Relaxed structures from a DFT study of these cases:
- tricarbonyl(trimethylenemethane)ruthenium adsorbed on a full inhibitor layer of ethanethiol (bound by EtSH → C2H5S* + ½ H2; 6.3 per nm²) on bare Ru(0001)
- the reaction Ru(tmm)(CO)3 → Ru(tmm)(CO)2* + CO* (Ru(tmm)(CO)3 = tricarbonyl(trimethylenemethane)ruthenium) at a full inhibitor layer of ethanethiol (bound by EtSH → C2H5S* + ½ H2; 6.3 per nm²) on bare Ru(0001)
- the reaction Ru(tmm)(CO)3 → C7H5O3Ru* + H* (by C-H scission; Ru(tmm)(CO)3 = tricarbonyl(trimethylenemethane)ruthenium) at a full inhibitor layer of ethanethiol (bound by EtSH → C2H5S* + ½ H2; 6.3 per nm²) on bare Ru(0001)
- the reaction [C2H5S]* + Ru(tmm)(CO)3 → [C2H5S]Ru(tmm)(CO)2* + CO (Ru(tmm)(CO)3 = tricarbonyl(trimethylenemethane)ruthenium) at a full inhibitor layer of ethanethiol (bound by EtSH → C2H5S* + ½ H2; 6.3 per nm²) on bare Ru(0001)
- tricarbonyl(trimethylenemethane)ruthenium adsorbed on a full inhibitor layer of ethanethiol (bound by EtSH → C2H5S* + ½ H2; 6.3 per nm²), less one molecule per cell, on bare Ru(0001)
- the reaction Ru(tmm)(CO)3 → Ru(tmm)(CO)2* + CO* (Ru(tmm)(CO)3 = tricarbonyl(trimethylenemethane)ruthenium) at a full inhibitor layer of ethanethiol (bound by EtSH → C2H5S* + ½ H2; 6.3 per nm²), less one molecule per cell, on bare Ru(0001)
- the reaction Ru(tmm)(CO)3 → C7H5O3Ru* + H* (by C-H scission; Ru(tmm)(CO)3 = tricarbonyl(trimethylenemethane)ruthenium) at a full inhibitor layer of ethanethiol (bound by EtSH → C2H5S* + ½ H2; 6.3 per nm²), less one molecule per cell, on bare Ru(0001)
- the reaction [C2H5S]* + Ru(tmm)(CO)3 → [C2H5S]Ru(tmm)(CO)2* + CO (Ru(tmm)(CO)3 = tricarbonyl(trimethylenemethane)ruthenium) at a full inhibitor layer of ethanethiol (bound by EtSH → C2H5S* + ½ H2; 6.3 per nm²), less one molecule per cell, on bare Ru(0001)

They can include metastable forms and reference structures, such as a clean host or a free molecule. Learned potentials proposed many of the starting structures, and made any amorphous part.

A slab (C27H56O3Ru101S10), relaxed in r2SCAN+rVV10 with the first 50 atoms held:
197
Lattice="13.485 0 0 -6.7425 11.6784 0 0 0 30" pbc="T T F"
Ru 0 1.557 6
Ru 2.697 1.557 6
Ru 5.394 1.557 6
Ru 8.091 1.557 6
Ru 10.788 1.557 6
Ru -1.349 3.893 6
Ru 1.348 3.893 6
Ru 4.045 3.893 6
Ru 6.742 3.893 6
Ru 9.439 3.893 6
Ru -2.697 6.229 6
Ru 0 6.229 6
Ru 2.697 6.229 6
Ru 5.394 6.229 6
Ru 8.091 6.229 6
Ru -4.046 8.564 6
Ru -1.349 8.564 6
Ru 1.348 8.564 6
Ru 4.045 8.564 6
Ru 6.742 8.564 6
Ru -5.394 10.9 6
Ru -2.697 10.9 6
Ru 0 10.9 6
Ru 2.697 10.9 6
Ru 5.394 10.9 6
Ru 1.348 0.779 8.126
Ru 4.045 0.779 8.126
Ru 6.742 0.779 8.126
Ru 9.439 0.779 8.126
Ru 12.136 0.779 8.126
Ru 0 3.114 8.126
Ru 2.697 3.114 8.126
Ru 5.394 3.114 8.126
Ru 8.091 3.114 8.126
Ru 10.788 3.114 8.126
Ru -1.349 5.45 8.126
Ru 1.348 5.45 8.126
Ru 4.045 5.45 8.126
Ru 6.742 5.45 8.126
Ru 9.439 5.45 8.126
Ru -2.697 7.786 8.126
Ru 0 7.786 8.126
Ru 2.697 7.786 8.126
Ru 5.394 7.786 8.126
Ru 8.091 7.786 8.126
Ru -4.046 10.121 8.126
Ru -1.349 10.121 8.126
Ru 1.348 10.121 8.126
Ru 4.045 10.121 8.126
Ru 6.742 10.121 8.126
Ru 10.797 1.548 10.233
Ru -0.001 1.553 10.229
Ru 2.699 1.554 10.248
Ru 5.391 1.567 10.249
Ru -1.352 3.903 10.238
Ru 1.357 3.892 10.245
Ru 6.743 3.889 10.222
Ru -0.002 6.23 10.23
Ru 2.701 6.224 10.244
Ru 5.386 6.232 10.244
Ru -4.044 8.564 10.243
Ru -1.361 8.572 10.241
Ru 1.351 8.561 10.243
Ru 4.048 8.562 10.249
Ru 6.738 8.561 10.233
Ru -5.393 10.901 10.248
Ru -2.699 10.899 10.247
Ru -0.006 10.9 10.235
Ru 2.701 10.888 10.239
Ru 5.383 10.902 10.24
Ru 8.092 1.577 10.266
Ru 4.047 3.889 10.251
Ru 9.423 3.886 10.274
Ru -2.7 6.228 10.251
Ru 8.097 6.217 10.254
Ru 1.348 0.781 12.303
Ru 4.01 0.774 12.332
Ru 6.724 0.765 12.305
Ru 9.475 0.765 12.293
Ru 12.139 0.763 12.305
Ru -0.006 3.116 12.283
Ru 2.727 3.145 12.33
Ru 5.4 3.092 12.315
Ru 10.816 3.141 12.298
Ru -1.335 5.444 12.31
Ru 4.019 5.446 12.333
Ru 6.742 5.448 12.299
Ru 1.355 5.452 12.297
Ru 9.462 5.504 12.349
Ru -2.723 7.785 12.326
Ru -0.005 7.789 12.29
Ru 2.718 7.81 12.321
Ru 5.402 7.764 12.313
Ru 8.096 7.788 12.295
Ru -1.344 10.112 12.312
Ru 1.348 10.115 12.296
Ru 4.012 10.117 12.335
Ru 6.731 10.122 12.291
Ru -4.032 10.151 12.324
Ru 8.157 3.077 12.542
S -0.093 1.629 14.014
S 6.644 3.974 14.02
S -0.007 6.284 14.012
S 6.72 8.616 14.01
S -0.041 10.939 14.032
S 9.654 2.168 14.069
S 3.479 4.205 14.297
S -3.243 6.593 14.307
S 3.467 8.853 14.283
S -3.336 11.234 14.293
H 1.341 4.456 15.334
H -4.409 8.426 15.3
H 1.306 9.049 15.298
H -5.499 11.437 15.322
H 2.176 1.26 15.446
H 2.294 5.949 15.403
H 8.154 6.92 15.417
H 2.247 10.533 15.477
C 2.219 0.176 15.565
C 2.321 4.87 15.559
C 9.133 7.369 15.558
C 2.283 9.447 15.565
H 11.548 0.181 15.689
H 8.03 1.946 15.738
H -1.376 2.702 15.653
H 5.559 0.334 15.785
C -0.645 1.9 15.758
C 9.106 2.052 15.825
C 6.389 4.197 15.839
H 5.671 5.015 15.839
C -0.336 6.604 15.809
H 5.073 7.119 15.841
H -1.071 7.405 15.772
C 6.33 8.857 15.807
H 5.564 9.63 15.788
C -0.438 11.22 15.825
H 5.005 2.562 16.017
H -1.725 4.994 16.033
H -1.783 9.555 15.968
H 9.422 4.17 16.076
H 9.522 1.116 16.204
H 7.333 4.561 16.244
H 0.598 6.99 16.224
H 0.221 2.277 16.31
H 7.236 9.255 16.268
H 0.478 11.605 16.279
C 12.25 0.654 16.382
C 5.828 7.595 16.472
C -0.962 9.995 16.538
C 5.828 3.004 16.583
C -0.867 5.406 16.562
H 6.281 11.606 16.629
C 9.525 3.248 16.654
H -0.118 4.626 16.683
H 6.632 6.887 16.66
H -0.187 9.246 16.68
H 6.572 2.236 16.782
C 2.717 9.006 16.95
H 10.565 3.172 16.969
C 2.771 4.526 16.966
C -3.845 7.176 16.976
H 2.822 7.92 17.011
C -4.075 11.463 16.96
H 2.841 3.445 17.114
H -2.866 7.638 17.121
H -3.983 10.379 17.064
H 3.633 0.23 17.209
H 3.748 4.961 17.19
H 9.718 6.122 17.246
H 3.676 9.451 17.229
H 11.723 0.905 17.308
H 5.36 7.835 17.43
H 5.438 3.337 17.548
H -1.342 10.277 17.524
H 8.906 3.328 17.552
H -1.195 5.716 17.56
H 1.937 0.132 17.698
H 2.059 4.925 17.696
H 8.946 7.651 17.681
H 1.978 9.315 17.697
O 7.361 5.222 18.889
O 6.869 9.881 18.939
C 6.928 6.075 19.519
C 6.621 8.949 19.554
O 3.298 7.108 19.82
C 4.396 7.235 20.112
Ru 6.22 7.437 20.657
H 8.664 6.771 21.972
C 7.993 7.619 22.016
H 8.458 8.596 21.998
H 6.745 5.306 22.483
C 6.116 6.186 22.513
C 5.845 8.583 22.547
H 6.262 9.582 22.543
C 6.731 7.467 22.672
H 5.11 6.04 22.887
H 4.834 8.49 22.921

A slab (C27H56O3Ru101S10), relaxed in r2SCAN+rVV10 with the first 50 atoms held:
197
Lattice="13.485 0 0 -6.7425 11.6784 0 0 0 30" pbc="T T F"
Ru 0 1.557 6
Ru 2.697 1.557 6
Ru 5.394 1.557 6
Ru 8.091 1.557 6
Ru 10.788 1.557 6
Ru -1.349 3.893 6
Ru 1.348 3.893 6
Ru 4.045 3.893 6
Ru 6.742 3.893 6
Ru 9.439 3.893 6
Ru -2.697 6.229 6
Ru 0 6.229 6
Ru 2.697 6.229 6
Ru 5.394 6.229 6
Ru 8.091 6.229 6
Ru -4.046 8.564 6
Ru -1.349 8.564 6
Ru 1.348 8.564 6
Ru 4.045 8.564 6
Ru 6.742 8.564 6
Ru -5.394 10.9 6
Ru -2.697 10.9 6
Ru 0 10.9 6
Ru 2.697 10.9 6
Ru 5.394 10.9 6
Ru 1.348 0.779 8.126
Ru 4.045 0.779 8.126
Ru 6.742 0.779 8.126
Ru 9.439 0.779 8.126
Ru 12.136 0.779 8.126
Ru 0 3.114 8.126
Ru 2.697 3.114 8.126
Ru 5.394 3.114 8.126
Ru 8.091 3.114 8.126
Ru 10.788 3.114 8.126
Ru -1.349 5.45 8.126
Ru 1.348 5.45 8.126
Ru 4.045 5.45 8.126
Ru 6.742 5.45 8.126
Ru 9.439 5.45 8.126
Ru -2.697 7.786 8.126
Ru 0 7.786 8.126
Ru 2.697 7.786 8.126
Ru 5.394 7.786 8.126
Ru 8.091 7.786 8.126
Ru -4.046 10.121 8.126
Ru -1.349 10.121 8.126
Ru 1.348 10.121 8.126
Ru 4.045 10.121 8.126
Ru 6.742 10.121 8.126
Ru 10.8 1.547 10.235
Ru -0.002 1.554 10.231
Ru -1.349 3.902 10.237
Ru 1.358 3.892 10.245
Ru 6.742 3.889 10.22
Ru -2.699 6.227 10.25
Ru -0.002 6.231 10.23
Ru 2.7 6.225 10.244
Ru 5.385 6.233 10.24
Ru -4.046 8.559 10.238
Ru -1.361 8.574 10.24
Ru 1.349 8.562 10.243
Ru 4.048 8.563 10.25
Ru 6.737 8.562 10.234
Ru -5.396 10.9 10.247
Ru -2.698 10.9 10.244
Ru -0.006 10.901 10.237
Ru 2.7 10.887 10.24
Ru 5.382 10.903 10.243
Ru 2.697 1.557 10.252
Ru 5.388 1.566 10.254
Ru 8.093 1.578 10.263
Ru 4.046 3.889 10.253
Ru 9.424 3.886 10.272
Ru 8.096 6.218 10.251
Ru 1.355 0.776 12.303
Ru 4.003 0.78 12.338
Ru 6.728 0.765 12.301
Ru 9.474 0.763 12.293
Ru 12.148 0.766 12.316
Ru -0.001 3.11 12.285
Ru 5.399 3.09 12.319
Ru 10.819 3.141 12.298
Ru 2.728 3.151 12.339
Ru -1.336 5.442 12.308
Ru 6.742 5.447 12.291
Ru 1.353 5.455 12.298
Ru 4.021 5.45 12.328
Ru 9.461 5.504 12.347
Ru -2.724 7.781 12.32
Ru -0.008 7.788 12.288
Ru 2.715 7.81 12.321
Ru 5.4 7.764 12.313
Ru 8.09 7.788 12.298
Ru -4.035 10.138 12.306
Ru -1.344 10.116 12.314
Ru 1.349 10.116 12.296
Ru 4.01 10.119 12.338
Ru 6.73 10.119 12.295
Ru 8.158 3.083 12.534
S -0.071 1.637 14.036
S 6.652 3.987 14.019
S -0.018 6.291 14.014
S 6.701 8.619 14.026
S -0.042 10.958 14.036
S 9.654 2.177 14.058
S 3.489 4.242 14.302
S -3.25 6.595 14.305
S 3.438 8.856 14.29
S -3.333 11.151 14.266
H -5.538 11.471 15.233
H 2.266 6.02 15.303
H -4.433 8.425 15.277
H 1.246 9.027 15.268
H 1.382 4.491 15.405
H 8.147 6.915 15.423
H -1.453 2.769 15.547
C 2.35 4.964 15.554
C 9.124 7.374 15.552
C 2.226 9.386 15.579
H 2.209 10.477 15.571
C -4.527 11.478 15.636
H 5.554 0.491 15.695
H 2.495 1.932 15.664
C -0.69 2.014 15.734
H 8.045 2.011 15.749
H -1.06 7.495 15.741
H 11.567 0.247 15.767
C 9.123 2.128 15.821
C 6.438 4.35 15.82
H 5.715 5.163 15.771
C -0.328 6.69 15.802
C 6.329 8.947 15.818
H 5.554 9.711 15.769
C -0.459 11.367 15.799
H 9.457 4.253 15.962
H -1.708 5.086 16.122
H 5.042 7.247 16.051
H -1.835 9.74 16.072
H 7.201 0.092 16.229
H 9.552 1.213 16.231
H 5.046 2.757 16.169
H 7.389 4.749 16.169
H 0.613 7.089 16.185
H 7.237 9.384 16.236
H 0.138 2.473 16.277
H -4.4 10.615 16.3
C 12.248 0.789 16.431
C 2.553 1.087 16.355
C 9.542 3.363 16.591
C -0.841 5.524 16.615
C 5.864 7.73 16.583
C -1.005 10.209 16.604
H 13.045 0.106 16.728
C 5.902 3.215 16.665
H 6.665 7.008 16.729
H 3.567 1.052 16.76
H -0.086 4.753 16.752
H -0.244 9.453 16.799
H 6.642 2.443 16.868
H 10.574 3.294 16.929
H 2.79 7.754 16.896
C 2.633 8.835 16.934
C 2.864 4.776 16.969
C -3.841 7.211 16.968
H 3.827 5.272 17.112
H -2.868 7.69 17.096
H 1.869 1.259 17.192
H 2.984 3.723 17.224
H 11.701 1.08 17.334
H 9.748 6.162 17.252
H 3.559 9.29 17.289
H 8.914 3.503 17.477
H 5.564 3.61 17.627
H -1.149 5.871 17.606
H 5.507 8.033 17.571
H -1.373 10.574 17.568
H 2.157 5.218 17.68
H 8.949 7.683 17.671
H 1.85 9.03 17.676
H 1.911 11.258 18.112
H 8.328 1.373 18.363
C 8.545 0.407 18.802
O 5.429 10.3 19.069
O 11.407 3.134 19.576
C 4.674 11.01 19.556
C 10.939 2.135 19.882
C 8.091 0.148 20.133
H 1.914 9.733 20.058
Ru 10.131 0.476 20.39
H 7.905 2.257 20.605
C 1.804 10.597 20.702
C 8.129 1.277 21.009
H 1.591 10.393 21.744
C 10.887 0.388 22.144
H 7.906 1.132 22.059
O 11.302 0.331 23.208

A slab (C20H50Ru100S10), relaxed in r2SCAN+rVV10 with the first 50 atoms held:
180
Lattice="13.485 0 0 -6.7425 11.6784 0 0 0 25" pbc="T T F"
Ru 0 1.557 6
Ru 2.697 1.557 6
Ru 5.394 1.557 6
Ru 8.091 1.557 6
Ru 10.788 1.557 6
Ru -1.349 3.893 6
Ru 1.348 3.893 6
Ru 4.045 3.893 6
Ru 6.742 3.893 6
Ru 9.439 3.893 6
Ru -2.697 6.229 6
Ru 0 6.229 6
Ru 2.697 6.229 6
Ru 5.394 6.229 6
Ru 8.091 6.229 6
Ru -4.046 8.564 6
Ru -1.349 8.564 6
Ru 1.348 8.564 6
Ru 4.045 8.564 6
Ru 6.742 8.564 6
Ru -5.394 10.9 6
Ru -2.697 10.9 6
Ru 0 10.9 6
Ru 2.697 10.9 6
Ru 5.394 10.9 6
Ru 1.348 0.779 8.126
Ru 4.045 0.779 8.126
Ru 6.742 0.779 8.126
Ru 9.439 0.779 8.126
Ru 12.136 0.779 8.126
Ru 0 3.114 8.126
Ru 2.697 3.114 8.126
Ru 5.394 3.114 8.126
Ru 8.091 3.114 8.126
Ru 10.788 3.114 8.126
Ru -1.349 5.45 8.126
Ru 1.348 5.45 8.126
Ru 4.045 5.45 8.126
Ru 6.742 5.45 8.126
Ru 9.439 5.45 8.126
Ru -2.697 7.786 8.126
Ru 0 7.786 8.126
Ru 2.697 7.786 8.126
Ru 5.394 7.786 8.126
Ru 8.091 7.786 8.126
Ru -4.046 10.121 8.126
Ru -1.349 10.121 8.126
Ru 1.348 10.121 8.126
Ru 4.045 10.121 8.126
Ru 6.742 10.121 8.126
Ru 10.8 1.546 10.236
Ru -0.001 1.554 10.232
Ru -1.35 3.901 10.239
Ru 1.357 3.892 10.246
Ru 6.743 3.888 10.22
Ru -2.699 6.227 10.25
Ru -0.002 6.231 10.229
Ru 2.7 6.226 10.245
Ru 5.386 6.232 10.239
Ru -4.045 8.559 10.237
Ru -1.362 8.573 10.24
Ru 1.349 8.562 10.243
Ru 6.737 8.563 10.233
Ru -5.396 10.9 10.248
Ru -2.699 10.9 10.244
Ru -0.006 10.901 10.237
Ru 2.701 10.887 10.241
Ru 5.383 10.903 10.243
Ru 2.697 1.558 10.252
Ru 5.389 1.567 10.253
Ru 8.093 1.577 10.263
Ru 4.046 3.889 10.253
Ru 9.424 3.884 10.273
Ru 8.096 6.217 10.25
Ru 4.048 8.563 10.25
Ru 1.355 0.776 12.303
Ru 4.003 0.782 12.336
Ru 6.727 0.767 12.301
Ru 9.474 0.764 12.295
Ru 12.149 0.765 12.316
Ru -0.001 3.108 12.287
Ru 5.399 3.091 12.319
Ru 10.818 3.137 12.299
Ru 2.727 3.152 12.34
Ru -1.336 5.441 12.308
Ru 6.742 5.446 12.29
Ru 1.353 5.454 12.298
Ru 4.022 5.451 12.327
Ru 9.461 5.502 12.346
Ru -2.724 7.78 12.322
Ru -0.008 7.788 12.287
Ru 2.714 7.813 12.324
Ru 5.4 7.762 12.311
Ru 8.091 7.786 12.296
Ru -4.035 10.138 12.306
Ru -1.345 10.116 12.313
Ru 1.347 10.116 12.296
Ru 4.012 10.116 12.338
Ru 6.73 10.117 12.295
Ru 8.16 3.081 12.537
S -0.076 1.636 14.04
S 6.653 3.989 14.017
S -0.016 6.289 14.012
S 6.703 8.613 14.023
S -0.046 10.958 14.035
S 9.65 2.17 14.066
S 3.492 4.251 14.301
S -3.25 6.586 14.306
S 3.442 8.866 14.295
S -3.334 11.161 14.263
H -5.535 11.478 15.238
H 2.281 6.042 15.294
H -4.432 8.416 15.281
H 1.273 9.097 15.312
H 1.392 4.515 15.412
H 8.144 6.907 15.42
H 2.235 10.569 15.465
H -1.468 2.758 15.554
C 2.361 4.988 15.553
C 9.122 7.363 15.553
C 2.257 9.484 15.568
C -4.522 11.492 15.636
H 5.567 0.475 15.717
H 2.487 1.948 15.652
C -0.696 2.011 15.74
H 8.023 1.999 15.741
H -1.062 7.496 15.729
H 11.563 0.244 15.786
C 9.101 2.101 15.826
C 6.442 4.36 15.817
H 5.724 5.176 15.765
C -0.32 6.702 15.795
C 6.341 8.961 15.811
H 5.573 9.731 15.753
C -0.463 11.334 15.807
H 9.455 4.221 16.008
H -1.844 9.698 16.003
H -1.692 5.094 16.146
H 5.032 7.281 16.075
H 9.512 1.174 16.23
H 5.051 2.767 16.167
H 7.396 4.755 16.164
H 0.617 7.116 16.17
H 7.254 9.394 16.22
H 7.202 0.028 16.256
C 2.555 1.107 16.346
H 0.129 2.479 16.279
H -4.388 10.633 16.304
C 12.256 0.781 16.442
C 9.526 3.32 16.62
C -0.82 5.54 16.624
C 5.865 7.759 16.594
C -1.041 10.166 16.576
H 13.061 0.097 16.713
H 3.572 1.081 16.744
C 5.903 3.229 16.666
H 6.658 7.028 16.745
H -0.06 4.773 16.759
H -0.285 9.414 16.8
H 6.644 2.461 16.881
H 10.557 3.234 16.962
C 2.881 4.81 16.967
C -3.844 7.193 16.968
H 2.786 7.977 17.04
C 2.689 9.063 16.96
H 3.846 5.303 17.102
H -2.869 7.666 17.097
H 1.875 1.278 17.188
H 2.998 3.758 17.23
H 9.738 6.142 17.248
H 3.651 9.503 17.231
H 11.731 1.061 17.361
H 8.892 3.442 17.503
H -1.457 10.52 17.525
H 5.558 3.631 17.622
H -1.115 5.898 17.615
H 5.515 8.077 17.58
H 2.18 5.261 17.677
H 8.949 7.665 17.674
H 1.952 9.392 17.7

A slab (C20H50Ru100S10), relaxed in r2SCAN+rVV10 with the first 50 atoms held:
180
Lattice="13.485 0 0 -6.7425 11.6784 0 0 0 25" pbc="T T F"
Ru 0 1.557 6
Ru 2.697 1.557 6
Ru 5.394 1.557 6
Ru 8.091 1.557 6
Ru 10.788 1.557 6
Ru -1.349 3.893 6
Ru 1.348 3.893 6
Ru 4.045 3.893 6
Ru 6.742 3.893 6
Ru 9.439 3.893 6
Ru -2.697 6.229 6
Ru 0 6.229 6
Ru 2.697 6.229 6
Ru 5.394 6.229 6
Ru 8.091 6.229 6
Ru -4.046 8.564 6
Ru -1.349 8.564 6
Ru 1.348 8.564 6
Ru 4.045 8.564 6
Ru 6.742 8.564 6
Ru -5.394 10.9 6
Ru -2.697 10.9 6
Ru 0 10.9 6
Ru 2.697 10.9 6
Ru 5.394 10.9 6
Ru 1.348 0.779 8.126
Ru 4.045 0.779 8.126
Ru 6.742 0.779 8.126
Ru 9.439 0.779 8.126
Ru 12.136 0.779 8.126
Ru 0 3.114 8.126
Ru 2.697 3.114 8.126
Ru 5.394 3.114 8.126
Ru 8.091 3.114 8.126
Ru 10.788 3.114 8.126
Ru -1.349 5.45 8.126
Ru 1.348 5.45 8.126
Ru 4.045 5.45 8.126
Ru 6.742 5.45 8.126
Ru 9.439 5.45 8.126
Ru -2.697 7.786 8.126
Ru 0 7.786 8.126
Ru 2.697 7.786 8.126
Ru 5.394 7.786 8.126
Ru 8.091 7.786 8.126
Ru -4.046 10.121 8.126
Ru -1.349 10.121 8.126
Ru 1.348 10.121 8.126
Ru 4.045 10.121 8.126
Ru 6.742 10.121 8.126
Ru 5.406 1.541 10.237
Ru 0.008 1.557 10.232
Ru 2.708 1.55 10.234
Ru 10.798 1.571 10.244
Ru 4.058 3.891 10.238
Ru 6.757 3.894 10.226
Ru -2.705 6.23 10.229
Ru 0.002 6.22 10.213
Ru -4.049 8.571 10.241
Ru -1.362 8.565 10.237
Ru 1.357 8.556 10.235
Ru 4.052 8.562 10.231
Ru 6.743 8.569 10.248
Ru -5.395 10.905 10.228
Ru -2.707 10.9 10.226
Ru 0.006 10.893 10.225
Ru 2.72 10.892 10.205
Ru 5.399 10.91 10.232
Ru 8.102 1.575 10.29
Ru -1.343 3.892 10.257
Ru 1.347 3.908 10.278
Ru 9.404 3.886 10.292
Ru 2.682 6.216 10.273
Ru 5.422 6.211 10.289
Ru 8.071 6.224 10.259
Ru 9.495 0.749 12.282
Ru 1.398 0.755 12.315
Ru 4.034 0.795 12.267
Ru 6.717 0.757 12.3
Ru 12.147 0.754 12.318
Ru 0.002 3.086 12.326
Ru 2.751 3.067 12.3
Ru 5.37 3.052 12.282
Ru 4.026 5.415 12.305
Ru -1.33 5.473 12.279
Ru 9.488 5.458 12.32
Ru -2.753 7.827 12.329
Ru 0.012 7.817 12.274
Ru 2.695 7.82 12.308
Ru 5.392 7.807 12.317
Ru 8.065 7.815 12.321
Ru -4.025 10.122 12.321
Ru -1.31 10.129 12.292
Ru 1.358 10.126 12.271
Ru 4.053 10.122 12.28
Ru 6.771 10.128 12.266
Ru 10.793 3.197 12.362
Ru 1.415 5.422 12.546
Ru 6.726 5.517 12.582
Ru 8.18 2.966 12.659
S 0.066 1.489 14.025
S 6.489 3.76 14.046
S -0.094 6.344 13.987
S 3.949 8.691 14.066
S 0.063 10.597 14.112
S 2.875 4.733 14.201
S -3.005 9.262 14.232
S 9.446 1.722 14.335
S 10.49 4.811 14.31
S 7.611 6.818 14.343
H -5.158 9.485 15.282
H 5.508 7.161 15.441
H 6.443 8.634 15.444
H -0.836 8.812 15.374
H 0.942 8.782 15.387
H 3.02 10.418 15.392
H 4.745 3.951 15.546
H 8.416 4.876 15.524
H 2.305 6.656 15.525
C 0.062 9.408 15.546
H 1.591 11.621 15.481
H -0.938 3.979 15.575
H 4.009 6.291 15.554
C 6.498 7.561 15.632
C -4.188 9.147 15.642
C 3.794 9.692 15.632
H 1.148 0.222 15.714
C 8.478 0.986 15.728
H 7.495 1.445 15.721
C 5.808 4.069 15.746
H 0.801 4.153 15.747
C 3.024 5.859 15.69
H 4.745 10.226 15.681
C 0.608 1.167 15.77
C 9.405 4.497 15.771
C -0.295 6.011 15.789
H 9.36 3.42 15.887
H 6.018 5.117 15.939
H -4.248 8.091 15.898
H 1.322 1.963 15.995
H -1.302 6.382 15.996
C -0.158 4.538 16.091
H 0.426 6.636 16.32
H 12.269 0.284 16.482
H -3.505 11.018 16.485
C -0.554 1.113 16.735
H -1.149 2.026 16.705
H 5.935 2.15 16.74
C -3.679 9.985 16.798
C 6.235 3.187 16.894
H -3.458 6.247 16.893
H 2.522 8.449 16.876
C 3.502 8.926 16.904
C 0.033 10.06 16.912
H 3.214 4.141 17.017
C 2.906 5.188 17.049
C 9.949 5.164 17.018
C 6.963 7.251 17.048
H -0.711 10.858 16.954
H 10.126 0.55 17.054
C 9.2 1.126 17.055
H 7.31 3.225 17.073
H 4.248 8.156 17.096
H -0.241 4.361 17.168
H 7.181 6.191 17.188
H -2.738 9.591 17.186
H 0.998 10.478 17.193
H 9.46 2.157 17.301
H -2.552 4.778 17.287
H 7.862 7.803 17.318
H 1.892 5.216 17.441
H -4.407 9.994 17.616
H -0.234 9.313 17.667
H -0.194 0.966 17.757
H 5.733 3.544 17.799
H 3.556 5.697 17.768
H 6.185 7.527 17.766
H 3.509 9.618 17.752
H 8.566 0.749 17.864
H 9.277 4.977 17.863
